Relaxed structures from a DFT study of the 180° domain wall on (21-30) in wurtzite Al0.250Ga0.750N

They can include metastable forms and reference structures, such as a clean host or a free molecule. Learned potentials proposed many of the starting structures, and made any amorphous part.

The alloy with the wall at one place (27 Al, 81 Ga and 108 N atoms), relaxed in r2SCAN+rVV10:
216
Lattice="10.2605 0 0.0005 0 8.3529 0.0003 0.0013 2.9823 28.0042" pbc="T T T"
N 2.748 0.243 0.386
Ga 4.721 0.261 0.403
N 7.83 0.275 0.35
Ga 9.822 0.27 0.39
N 0.173 2.045 0.7
Ga 2.15 2.011 0.741
Al 7.244 1.996 0.738
N 5.331 2.026 0.791
N 2.733 5.616 1.426
Ga 4.707 5.616 1.447
N 7.921 5.624 1.439
Al 9.828 5.617 1.423
N 0.16 7.369 1.727
Ga 2.103 7.398 1.74
Ga 7.264 7.402 1.734
N 5.33 7.397 1.76
Al 4.681 2.624 2.442
N 7.87 2.608 2.399
Ga 9.812 2.635 2.423
N 2.786 2.608 2.47
N 0.169 4.443 2.75
Ga 2.112 4.409 2.778
N 5.306 4.367 2.775
Ga 7.25 4.412 2.77
N 2.732 8.037 3.473
Ga 4.679 8.012 3.484
N 7.861 7.983 3.503
Ga 9.811 8.012 3.466
N 0.244 1.444 3.8
Al 2.143 1.44 3.823
Ga 7.228 1.437 3.813
N 5.273 1.482 3.83
N 2.749 5.023 4.507
Ga 4.693 5.01 4.506
N 7.85 5.05 4.508
Ga 9.8 5.021 4.497
N 0.178 6.814 4.848
N 5.358 6.803 4.845
Al 7.254 6.807 4.85
Ga 2.118 6.82 4.855
N 2.759 1.987 5.536
Al 4.666 2.03 5.532
N 7.892 2.036 5.529
Ga 9.835 2.022 5.533
N 0.183 3.825 5.873
Ga 2.128 3.809 5.882
N 5.288 3.775 5.879
Ga 7.238 3.827 5.886
N 2.743 7.444 6.586
Ga 4.692 7.407 6.57
N 7.844 7.363 6.561
Ga 9.803 7.413 6.575
N 0.222 0.85 6.947
Al 2.124 0.844 6.916
Ga 7.248 0.834 6.908
N 5.299 0.874 6.879
N 2.75 4.421 7.612
Ga 4.694 4.42 7.611
Ga 9.801 4.414 7.604
N 7.851 4.459 7.618
N 0.18 6.205 7.944
Al 7.252 6.216 7.944
Ga 2.119 6.22 7.958
N 5.355 6.216 7.955
N 2.711 1.394 8.632
Ga 4.663 1.434 8.626
N 7.941 1.431 8.621
Al 9.839 1.427 8.63
N 0.158 3.186 8.972
Ga 2.109 3.218 8.99
N 5.312 3.217 8.998
Ga 7.259 3.216 8.989
N 7.871 6.793 9.633
N 2.716 6.824 9.711
Ga 4.673 6.808 9.679
Ga 9.823 6.815 9.673
N 0.214 8.624 9.981
Al 2.114 8.593 10.009
N 5.313 8.607 10.014
Ga 7.256 8.601 10.001
Ga 4.685 3.817 10.729
N 7.861 3.788 10.745
Ga 9.811 3.825 10.702
N 2.735 3.864 10.712
N 0.228 5.612 11.042
Al 2.123 5.622 11.043
Ga 7.245 5.603 11.036
N 5.307 5.616 11.065
N 2.719 9.159 11.717
N 7.875 9.237 11.733
Ga 9.822 9.191 11.732
Ga 4.671 9.203 11.75
N 0.199 2.627 12.078
Ga 2.128 2.622 12.081
N 5.346 2.636 12.14
Al 7.241 2.623 12.097
N 2.717 6.243 12.732
Ga 4.663 6.21 12.802
N 7.895 6.208 12.764
Ga 9.832 6.221 12.776
N 0.207 8.006 13.106
Al 2.123 7.991 13.068
N 5.293 7.991 13.097
Ga 7.27 7.993 13.066
N 2.81 3.241 13.768
N 7.857 3.22 13.758
Ga 9.835 3.247 13.78
Al 4.715 3.252 13.808
N 0.187 5.007 14.127
Ga 2.16 5 14.103
Ga 7.261 4.994 14.121
N 5.27 4.992 14.174
Al 0.292 8.609 14.891
N 2.21 8.583 14.866
Ga 5.392 8.615 14.93
N 7.358 8.587 14.904
N 9.939 1.973 15.24
Ga 2.839 1.992 15.255
Ga 7.953 1.997 15.267
N 4.824 2.053 15.271
N 2.241 5.613 15.942
Ga 0.268 5.629 15.956
Al 5.407 5.613 15.953
N 7.318 5.621 15.958
N 9.94 7.436 16.226
Ga 2.859 7.399 16.252
N 4.794 7.359 16.263
Ga 7.994 7.391 16.255
Ga 0.298 2.623 16.94
N 2.242 2.601 16.986
Al 5.405 2.633 16.956
N 7.295 2.627 16.966
Ga 2.878 4.413 17.291
N 4.824 4.402 17.266
Ga 7.967 4.413 17.302
N 9.909 4.409 17.297
Ga 0.313 8.012 17.98
N 2.272 8.021 18.019
Ga 5.403 8.012 17.997
N 7.346 7.995 17.988
Al 2.871 9.786 18.333
N 4.775 9.841 18.34
Ga 7.966 9.789 18.348
N 9.908 9.793 18.329
Ga 0.303 5.012 19.023
Ga 5.412 5.011 19.025
N 7.353 5.015 19.042
N 2.256 5.057 19.021
Al 2.85 6.815 19.358
N 4.742 6.803 19.371
Ga 7.987 6.811 19.376
N 9.93 6.809 19.355
N 2.239 10.379 20.006
Al 5.414 10.389 20.046
Ga 0.291 10.382 20.053
N 7.312 10.353 20.09
Ga 2.874 3.822 20.389
N 4.83 3.795 20.435
Ga 7.964 3.807 20.424
N 9.913 3.821 20.399
Ga 0.289 7.408 21.092
N 2.244 7.388 21.053
Ga 5.421 7.398 21.093
N 7.37 7.441 21.108
Ga 2.862 9.194 21.413
N 4.806 9.216 21.394
Al 7.97 9.2 21.436
N 9.869 9.195 21.429
Ga 0.281 4.415 22.128
N 2.223 4.414 22.112
Al 5.425 4.415 22.122
N 7.321 4.394 22.168
Ga 2.873 6.204 22.461
N 4.832 6.175 22.495
Ga 7.965 6.205 22.485
N 9.913 6.21 22.477
N 2.219 9.788 23.144
Ga 5.437 9.793 23.139
N 7.392 9.818 23.127
Ga 0.266 9.795 23.156
Ga 2.865 3.229 23.495
N 4.809 3.248 23.468
Al 7.97 3.225 23.504
N 9.865 3.235 23.506
Ga 0.301 6.8 24.202
N 2.249 6.773 24.209
Al 5.406 6.795 24.19
N 7.299 6.802 24.214
Ga 2.867 8.585 24.518
N 4.819 8.56 24.511
Ga 7.975 8.596 24.528
N 9.917 8.587 24.54
Ga 0.278 3.83 25.231
Ga 5.432 3.835 25.215
N 7.381 3.783 25.215
N 2.226 3.872 25.216
N 4.752 5.632 25.542
Al 2.856 5.612 25.569
Ga 7.986 5.599 25.583
N 9.925 5.63 25.617
N 2.211 9.201 26.238
Ga 0.275 9.192 26.279
Ga 5.433 9.198 26.257
N 7.373 9.229 26.274
Ga 2.829 10.982 26.551
N 4.804 10.983 26.566
Al 7.967 10.98 26.575
N 9.876 10.969 26.565
N 2.206 6.212 27.218
Al 0.294 6.244 27.272
Ga 5.387 6.23 27.27
N 7.364 6.191 27.307
Ga 2.817 7.981 27.594
N 4.79 8 27.61
Ga 7.975 7.971 27.609
N 9.967 7.965 27.656

The alloy with the wall at one place (27 Al, 81 Ga and 108 N atoms), relaxed in r2SCAN+rVV10:
216
Lattice="10.2605 0 -0.001 0 8.3529 0.0003 -0.0028 2.9825 28.0039" pbc="T T T"
N 2.72 0.221 0.334
N 7.909 0.246 0.395
Ga 4.696 0.264 0.39
Al 9.819 0.256 0.386
N 0.158 1.975 0.727
Ga 2.138 1.986 0.749
Ga 7.266 2.003 0.732
N 5.275 2.053 0.743
N 2.785 5.626 1.436
Al 4.693 5.612 1.429
N 7.852 5.611 1.422
Ga 9.828 5.633 1.436
N 0.172 7.432 1.71
Ga 2.111 7.398 1.733
N 5.292 7.366 1.736
Ga 7.234 7.395 1.733
Al 4.674 2.633 2.425
N 7.878 2.634 2.443
Ga 9.817 2.624 2.43
N 2.781 2.597 2.468
N 5.269 4.398 2.745
N 0.195 4.415 2.775
Ga 2.134 4.411 2.773
Ga 7.218 4.418 2.778
N 2.703 8.015 3.499
Ga 4.656 8.013 3.467
N 7.877 8.003 3.466
Ga 9.826 8.014 3.467
N 0.241 1.447 3.817
Al 2.138 1.436 3.819
Ga 7.223 1.435 3.82
N 5.272 1.483 3.809
Ga 4.666 5.006 4.5
N 7.866 5.01 4.514
Ga 9.816 5.019 4.505
N 2.722 5.064 4.508
N 0.218 6.81 4.846
Al 2.115 6.816 4.839
N 5.306 6.804 4.837
Ga 7.245 6.813 4.854
N 2.786 2.023 5.492
Al 4.684 2.035 5.524
Ga 9.807 2.031 5.529
N 7.859 2.004 5.562
N 0.184 3.821 5.887
Ga 2.133 3.82 5.876
N 5.269 3.797 5.904
Ga 7.225 3.811 5.895
N 2.729 7.39 6.53
Ga 4.677 7.406 6.57
N 7.853 7.443 6.589
Ga 9.808 7.403 6.572
N 0.181 0.845 6.92
Ga 2.123 0.845 6.894
Al 7.237 0.846 6.912
N 5.339 0.863 6.86
N 2.801 4.411 7.6
Al 4.693 4.415 7.599
N 7.85 4.4 7.638
Ga 9.797 4.418 7.607
Ga 2.133 6.201 7.949
N 0.185 6.206 7.957
N 5.265 6.183 7.972
Ga 7.223 6.211 7.955
N 2.754 1.435 8.63
Ga 4.701 1.444 8.612
Ga 9.789 1.441 8.642
N 7.828 1.469 8.599
N 5.342 3.255 8.941
N 0.178 3.232 8.991
Ga 2.12 3.233 8.976
Al 7.238 3.225 8.98
N 2.768 6.77 9.705
Al 4.668 6.799 9.66
N 7.879 6.807 9.677
Ga 9.818 6.799 9.688
N 0.174 8.598 10.024
Ga 2.119 8.58 10.005
N 5.284 8.552 9.985
Ga 7.232 8.604 10
Ga 4.686 3.833 10.684
N 7.845 3.786 10.683
Ga 9.796 3.834 10.719
N 2.741 3.872 10.707
N 5.303 5.642 11.01
N 0.213 5.622 11.105
Al 2.11 5.613 11.059
Ga 7.24 5.599 11.053
N 2.75 9.194 11.74
Ga 4.686 9.202 11.729
N 7.86 9.237 11.733
Ga 9.799 9.191 11.764
Ga 2.134 2.629 12.039
N 5.351 2.627 12.026
Al 7.262 2.63 12.045
N 0.161 2.621 12.062
N 2.718 6.204 12.728
Ga 4.696 6.241 12.735
N 7.904 6.199 12.758
Al 9.818 6.235 12.762
N 0.129 7.967 13.139
Ga 2.121 7.976 13.092
N 5.308 8 13.085
Ga 7.281 7.976 13.07
N 7.395 3.258 13.825
Ga 0.24 3.249 13.892
N 2.213 3.228 13.877
Ga 5.402 3.252 13.866
Ga 2.824 4.985 14.238
N 4.803 5.02 14.245
Al 7.966 4.989 14.209
N 9.879 5.022 14.21
Al 0.263 8.6 14.912
N 2.174 8.601 14.932
Ga 5.39 8.602 14.923
N 7.358 8.607 14.899
Ga 2.837 2.026 15.231
N 4.775 2.038 15.224
Ga 7.982 2.035 15.209
N 9.922 1.99 15.227
Ga 0.283 5.62 15.916
Al 5.411 5.608 15.915
N 7.307 5.598 15.869
N 2.224 5.585 15.969
Ga 7.977 7.393 16.247
N 9.92 7.423 16.234
Ga 2.847 7.396 16.267
N 4.792 7.355 16.256
Ga 0.283 2.632 16.959
N 7.36 2.603 16.975
N 2.234 2.678 16.969
Ga 5.413 2.652 16.957
Al 2.862 4.422 17.314
Ga 7.955 4.423 17.29
N 9.898 4.426 17.299
N 4.77 4.467 17.297
Ga 0.271 8.007 17.984
N 2.216 8.005 17.999
Ga 5.423 7.99 17.985
N 7.37 8.034 17.984
Ga 2.843 9.804 18.344
N 4.784 9.785 18.323
Al 7.97 9.789 18.328
N 9.866 9.798 18.335
Ga 0.301 5.009 19.023
N 2.256 4.973 19.019
Al 5.384 5.011 19.008
N 7.282 5.016 19.015
Ga 2.856 6.796 19.37
N 4.806 6.769 19.36
Ga 7.965 6.805 19.364
N 9.911 6.798 19.358
N 7.379 10.347 20.038
Ga 5.422 10.398 20.048
Ga 0.27 10.39 20.062
N 2.221 10.427 20.074
Al 2.839 3.826 20.406
N 4.741 3.847 20.355
Ga 7.976 3.819 20.382
N 9.925 3.844 20.438
Ga 0.27 7.401 21.091
N 2.214 7.405 21.093
Ga 5.422 7.401 21.089
N 7.371 7.443 21.103
Ga 2.846 9.203 21.445
N 4.785 9.198 21.425
Al 7.97 9.2 21.423
N 9.867 9.191 21.439
Al 0.297 4.415 22.12
N 2.203 4.375 22.114
Ga 5.391 4.413 22.104
N 7.331 4.417 22.106
Ga 2.834 6.197 22.477
N 4.779 6.21 22.475
Ga 7.985 6.206 22.468
N 9.939 6.161 22.461
N 7.354 9.783 23.112
Ga 0.291 9.796 23.153
N 2.246 9.802 23.199
Ga 5.4 9.795 23.164
Al 2.829 3.226 23.493
N 4.726 3.236 23.492
Ga 7.988 3.229 23.485
N 9.937 3.257 23.468
Ga 0.28 6.802 24.194
N 2.229 6.843 24.208
Ga 5.41 6.807 24.205
N 7.361 6.778 24.216
Al 2.841 8.601 24.532
N 4.735 8.592 24.536
Ga 7.977 8.592 24.514
N 9.917 8.604 24.536
Ga 0.291 3.828 25.227
N 2.243 3.795 25.204
Ga 5.403 3.83 25.22
N 7.351 3.863 25.212
Ga 2.854 5.604 25.577
N 4.791 5.625 25.623
Al 7.962 5.609 25.568
N 9.851 5.605 25.563
N 2.251 9.218 26.224
N 7.324 9.204 26.238
Ga 0.303 9.209 26.271
Ga 5.389 9.191 26.273
Al 2.836 10.973 26.55
N 4.746 10.973 26.558
Ga 7.959 10.98 26.553
N 9.944 10.993 26.609
N 7.309 6.207 27.219
Ga 0.236 6.23 27.267
N 2.206 6.224 27.276
Al 5.401 6.238 27.288
Ga 2.835 7.989 27.6
Ga 7.929 7.975 27.59
N 9.904 8.001 27.607
N 4.826 7.968 27.658

The alloy with the wall at one place (27 Al, 81 Ga and 108 N atoms), relaxed in r2SCAN+rVV10:
216
Lattice="10.2605 0 0 0 8.3529 0 -0.0055 2.9836 28.0038" pbc="T T T"
N 2.72 0.219 0.333
N 7.91 0.244 0.395
Ga 4.696 0.262 0.39
Al 9.82 0.254 0.385
N 0.159 1.973 0.725
Ga 2.138 1.984 0.748
Ga 7.266 2.001 0.732
N 5.276 2.051 0.743
N 2.786 5.624 1.436
Al 4.694 5.61 1.43
N 7.853 5.609 1.422
Ga 9.829 5.63 1.436
N 0.173 7.43 1.707
Ga 2.112 7.396 1.732
N 5.293 7.364 1.736
Ga 7.234 7.393 1.732
Al 4.675 2.631 2.425
N 7.879 2.632 2.442
Ga 9.818 2.623 2.429
N 2.782 2.595 2.466
N 5.269 4.396 2.746
N 0.196 4.413 2.774
Ga 2.135 4.409 2.773
Ga 7.219 4.416 2.779
N 2.704 8.014 3.497
Ga 4.657 8.011 3.467
N 7.878 8.001 3.465
Ga 9.827 8.012 3.465
N 0.242 1.445 3.814
Al 2.14 1.435 3.817
Ga 7.224 1.434 3.82
N 5.273 1.482 3.809
Ga 4.668 5.004 4.502
N 7.867 5.007 4.515
Ga 9.818 5.017 4.505
N 2.724 5.062 4.508
N 0.221 6.808 4.84
Al 2.117 6.814 4.837
N 5.308 6.802 4.837
Ga 7.246 6.811 4.852
N 2.789 2.023 5.49
Al 4.686 2.034 5.524
Ga 9.809 2.03 5.527
N 7.86 2.002 5.562
N 0.186 3.819 5.886
Ga 2.135 3.819 5.877
N 5.271 3.795 5.908
Ga 7.227 3.808 5.897
N 2.731 7.389 6.529
Ga 4.679 7.403 6.571
N 7.855 7.44 6.587
Ga 9.811 7.401 6.567
N 0.184 0.842 6.913
Ga 2.126 0.844 6.891
Al 7.24 0.842 6.913
N 5.341 0.861 6.86
N 2.803 4.41 7.602
Al 4.696 4.414 7.604
N 7.851 4.397 7.642
Ga 9.801 4.417 7.608
N 0.188 6.206 7.948
Ga 2.135 6.201 7.945
Ga 7.222 6.209 7.95
N 5.266 6.183 7.976
N 2.759 1.433 8.624
Ga 4.704 1.444 8.609
Ga 9.79 1.441 8.631
N 7.83 1.461 8.599
N 5.343 3.252 8.947
N 0.181 3.226 8.987
Ga 2.123 3.228 8.978
Al 7.238 3.215 8.98
N 2.774 6.777 9.704
Al 4.668 6.796 9.672
N 7.887 6.81 9.672
Ga 9.82 6.797 9.682
N 5.296 8.546 9.983
N 0.183 8.594 10.007
Ga 2.124 8.583 10.006
Ga 7.24 8.601 10.015
Ga 4.686 3.841 10.695
N 7.85 3.771 10.686
Ga 9.796 3.837 10.716
N 2.746 3.872 10.711
Al 2.119 5.609 11.025
N 5.287 5.639 10.999
Ga 7.263 5.581 11.005
N 0.199 5.612 11.054
N 2.744 9.218 11.708
Ga 4.713 9.225 11.695
N 7.858 9.238 11.727
Ga 9.84 9.217 11.723
Ga 2.139 2.63 12.049
N 5.362 2.634 12.037
N 0.17 2.634 12.065
Al 7.269 2.618 12.059
Al 0.266 6.219 12.843
N 2.181 6.194 12.822
Ga 5.385 6.221 12.848
N 7.364 6.169 12.853
Ga 2.797 7.965 13.189
N 4.77 7.984 13.183
Ga 7.958 7.95 13.179
N 9.948 7.953 13.202
N 7.399 3.256 13.838
N 2.218 3.239 13.885
Ga 5.402 3.242 13.882
Ga 0.239 3.251 13.898
Ga 2.845 5.015 14.196
N 4.783 5.027 14.237
Al 7.973 5.004 14.182
N 9.865 5.05 14.167
Al 0.27 8.591 14.868
N 2.159 8.597 14.898
Ga 5.409 8.589 14.884
N 7.34 8.598 14.878
Ga 2.833 2.032 15.235
N 4.776 2.028 15.231
Ga 7.979 2.036 15.219
N 9.923 1.985 15.224
Ga 0.281 5.622 15.911
Al 5.405 5.606 15.927
N 7.308 5.591 15.869
N 2.226 5.582 15.959
N 9.92 7.431 16.226
Ga 2.844 7.395 16.268
N 4.795 7.359 16.254
Ga 7.972 7.388 16.256
Ga 0.281 2.626 16.956
Ga 5.409 2.644 16.959
N 7.357 2.598 16.979
N 2.232 2.674 16.971
Al 2.856 4.422 17.306
Ga 7.952 4.42 17.288
N 9.896 4.424 17.29
N 4.766 4.461 17.298
Ga 0.267 8.007 17.976
N 2.214 8.005 17.996
Ga 5.418 7.988 17.981
N 7.367 8.033 17.985
Ga 2.842 9.803 18.346
N 4.781 9.783 18.328
Al 7.969 9.787 18.332
N 9.864 9.797 18.336
Ga 0.299 5.007 19.017
N 2.253 4.971 19.015
Al 5.382 5.008 19.009
N 7.28 5.013 19.014
Ga 2.853 6.794 19.366
N 4.803 6.766 19.36
Ga 7.963 6.802 19.364
N 9.909 6.796 19.354
N 7.378 10.345 20.041
Ga 0.269 10.388 20.061
N 2.219 10.426 20.075
Ga 5.42 10.396 20.051
Al 2.837 3.825 20.404
N 4.739 3.845 20.356
Ga 7.975 3.817 20.382
N 9.924 3.843 20.434
Ga 0.268 7.398 21.088
N 2.213 7.403 21.09
Ga 5.42 7.399 21.088
N 7.37 7.44 21.102
Ga 2.844 9.201 21.445
N 4.784 9.195 21.427
Al 7.969 9.197 21.424
N 9.865 9.189 21.438
Al 0.296 4.414 22.117
N 2.202 4.374 22.112
Ga 5.389 4.412 22.104
N 7.33 4.415 22.106
Ga 2.833 6.195 22.476
N 4.777 6.208 22.474
Ga 7.984 6.204 22.468
N 9.938 6.159 22.46
N 7.353 9.781 23.112
Ga 0.291 9.794 23.152
N 2.245 9.8 23.199
Ga 5.399 9.793 23.165
Al 2.828 3.224 23.491
N 4.725 3.234 23.492
Ga 7.987 3.227 23.484
N 9.936 3.256 23.467
Ga 0.279 6.8 24.192
N 2.228 6.841 24.207
Ga 5.409 6.805 24.205
N 7.361 6.776 24.215
Al 2.841 8.599 24.531
N 4.734 8.59 24.536
Ga 7.976 8.59 24.514
N 9.916 8.602 24.536
Ga 0.291 3.826 25.225
N 2.242 3.793 25.203
Ga 5.403 3.828 25.22
N 7.351 3.861 25.212
Ga 2.854 5.603 25.575
N 4.79 5.623 25.623
Al 7.961 5.607 25.568
N 9.851 5.603 25.562
N 2.251 9.216 26.224
N 7.324 9.202 26.238
Ga 0.302 9.207 26.27
Ga 5.389 9.188 26.273
Al 2.836 10.971 26.549
N 4.746 10.971 26.557
Ga 7.959 10.978 26.552
N 9.944 10.991 26.608
N 7.31 6.205 27.218
Ga 0.236 6.228 27.265
N 2.207 6.223 27.274
Al 5.401 6.236 27.287
Ga 2.836 7.987 27.6
Ga 7.929 7.973 27.59
N 9.904 7.999 27.607
N 4.826 7.965 27.658

The alloy with the wall at one place (27 Al, 81 Ga and 108 N atoms), relaxed in r2SCAN+rVV10:
216
Lattice="10.2605 0 0 0 8.3529 0 -0.0055 2.9836 28.0038" pbc="T T T"
N 2.723 0.221 0.336
N 7.913 0.246 0.399
Ga 4.699 0.264 0.392
Al 9.823 0.256 0.389
N 0.162 1.975 0.728
Ga 7.27 2.003 0.734
N 5.279 2.053 0.745
Ga 2.142 1.986 0.75
N 2.789 5.626 1.437
Al 4.697 5.612 1.432
N 7.857 5.611 1.426
Ga 9.832 5.633 1.439
N 0.176 7.432 1.712
Ga 2.115 7.398 1.735
N 5.296 7.366 1.739
Ga 7.238 7.395 1.736
Al 4.678 2.633 2.427
N 7.882 2.635 2.445
Ga 9.821 2.625 2.432
N 2.786 2.597 2.469
N 5.273 4.398 2.747
N 0.199 4.415 2.777
Ga 2.138 4.411 2.775
Ga 7.222 4.418 2.782
N 2.708 8.016 3.5
Ga 4.661 8.013 3.47
N 7.882 8.003 3.47
Ga 9.831 8.014 3.47
N 0.246 1.448 3.818
Al 2.143 1.437 3.819
Ga 7.228 1.436 3.823
N 5.277 1.484 3.81
Ga 4.671 5.006 4.503
N 7.871 5.009 4.518
Ga 9.821 5.019 4.508
N 2.727 5.064 4.509
N 0.224 6.81 4.847
Al 2.121 6.816 4.84
N 5.311 6.804 4.84
Ga 7.25 6.813 4.858
N 2.792 2.025 5.492
Al 4.69 2.036 5.525
Ga 9.812 2.032 5.53
N 7.864 2.005 5.565
N 0.189 3.822 5.889
Ga 2.139 3.821 5.878
N 5.275 3.797 5.908
Ga 7.231 3.811 5.9
N 2.734 7.39 6.531
Ga 4.683 7.405 6.573
N 7.858 7.442 6.594
Ga 9.813 7.404 6.574
N 0.186 0.846 6.918
Ga 2.128 0.845 6.892
Al 7.243 0.846 6.915
N 5.344 0.863 6.861
N 2.807 4.412 7.601
Al 4.699 4.416 7.603
N 7.855 4.4 7.645
Ga 9.803 4.42 7.609
Ga 2.14 6.202 7.949
N 0.191 6.207 7.959
N 5.271 6.183 7.977
Ga 7.23 6.211 7.962
N 2.76 1.436 8.626
Ga 4.705 1.444 8.611
Ga 9.794 1.442 8.638
N 7.833 1.468 8.6
N 5.348 3.253 8.945
N 0.184 3.231 8.99
Ga 2.128 3.232 8.981
Al 7.244 3.224 8.988
N 2.776 6.775 9.704
Al 4.677 6.798 9.668
N 7.884 6.808 9.689
Ga 9.826 6.8 9.693
N 0.18 8.603 10.019
Ga 2.126 8.586 10.002
N 5.29 8.554 9.984
Ga 7.238 8.609 10.004
Ga 4.693 3.833 10.685
N 7.848 3.777 10.694
Ga 9.805 3.838 10.713
N 2.741 3.866 10.709
Al 2.12 5.614 11.047
N 5.305 5.643 11.02
N 0.216 5.628 11.106
Ga 7.246 5.595 11.058
N 2.751 9.204 11.734
Ga 4.692 9.195 11.726
N 7.863 9.241 11.737
Ga 9.806 9.188 11.756
N 0.182 2.628 12.085
Ga 2.116 2.639 12.079
N 5.368 2.63 12.06
Al 7.257 2.637 12.089
N 2.743 6.196 12.736
Ga 4.681 6.21 12.776
N 7.922 6.169 12.803
Al 9.815 6.218 12.791
N 0.128 7.967 13.127
Ga 2.124 7.983 13.077
N 5.307 7.988 13.077
Ga 7.286 7.973 13.065
N 2.757 3.243 13.778
Ga 4.73 3.261 13.769
N 7.835 3.27 13.763
Ga 9.826 3.274 13.786
N 0.166 5.05 14.117
Ga 2.142 5.003 14.126
Al 7.258 5.005 14.13
N 5.344 5.03 14.151
Al 0.259 8.609 14.898
N 2.167 8.593 14.921
Ga 5.388 8.6 14.913
N 7.353 8.592 14.898
N 9.928 1.987 15.234
Ga 2.813 2.002 15.264
N 4.785 2.014 15.256
Ga 7.946 2.007 15.252
Al 5.405 5.611 15.949
N 7.324 5.607 15.921
Ga 0.262 5.636 15.964
N 2.243 5.587 15.979
N 9.918 7.436 16.232
Ga 2.85 7.386 16.256
N 4.79 7.353 16.252
Ga 7.98 7.389 16.252
Ga 0.278 2.634 16.945
Ga 5.411 2.647 16.955
N 7.354 2.606 16.991
N 2.224 2.682 16.971
Al 2.864 4.423 17.302
Ga 7.957 4.423 17.299
N 9.892 4.422 17.307
N 4.767 4.459 17.299
Ga 0.273 8.015 17.984
N 2.218 8.006 17.992
Ga 5.423 7.992 17.983
N 7.37 8.038 17.988
Ga 2.843 9.803 18.346
N 4.782 9.785 18.33
Al 7.972 9.788 18.34
N 9.867 9.803 18.336
Ga 0.306 5.009 19.029
N 2.258 4.971 19.016
Al 5.385 5.009 19.012
N 7.282 5.015 19.025
Ga 2.856 6.796 19.364
N 4.806 6.768 19.359
Ga 7.964 6.805 19.365
N 9.912 6.799 19.356
N 7.38 10.348 20.046
Ga 0.271 10.391 20.062
N 2.221 10.428 20.075
Ga 5.422 10.397 20.052
Al 2.84 3.826 20.406
N 4.742 3.846 20.358
Ga 7.977 3.82 20.389
N 9.927 3.845 20.441
Ga 0.271 7.401 21.091
N 2.216 7.404 21.09
Ga 5.423 7.4 21.089
N 7.373 7.443 21.105
Ga 2.847 9.203 21.445
N 4.787 9.196 21.428
Al 7.972 9.2 21.428
N 9.868 9.191 21.44
Al 0.299 4.416 22.122
N 2.205 4.375 22.115
Ga 5.393 4.413 22.106
N 7.333 4.418 22.113
Ga 2.836 6.197 22.476
N 4.78 6.21 22.476
Ga 7.987 6.206 22.471
N 9.941 6.162 22.463
N 7.356 9.783 23.116
Ga 0.294 9.796 23.154
N 2.248 9.802 23.2
Ga 5.402 9.794 23.167
Al 2.831 3.226 23.494
N 4.728 3.236 23.495
Ga 7.99 3.229 23.489
N 9.939 3.257 23.471
Ga 0.282 6.803 24.195
N 2.231 6.843 24.208
Ga 5.413 6.807 24.206
N 7.364 6.778 24.219
Al 2.844 8.601 24.533
N 4.737 8.591 24.538
Ga 7.98 8.592 24.517
N 9.92 8.604 24.538
Ga 0.294 3.827 25.229
N 2.246 3.795 25.206
Ga 5.406 3.829 25.222
N 7.354 3.862 25.216
Ga 2.857 5.605 25.577
N 4.794 5.625 25.624
Al 7.965 5.609 25.571
N 9.854 5.605 25.565
N 2.254 9.218 26.226
N 7.327 9.204 26.241
Ga 0.306 9.209 26.273
Ga 5.393 9.19 26.275
Al 2.839 10.973 26.552
N 4.75 10.973 26.56
Ga 7.962 10.98 26.556
N 9.947 10.993 26.612
N 7.313 6.207 27.221
Ga 0.239 6.23 27.268
N 2.21 6.224 27.276
Al 5.404 6.237 27.289
Ga 2.839 7.989 27.601
Ga 7.933 7.975 27.593
N 9.907 8.001 27.61
N 4.83 7.967 27.66
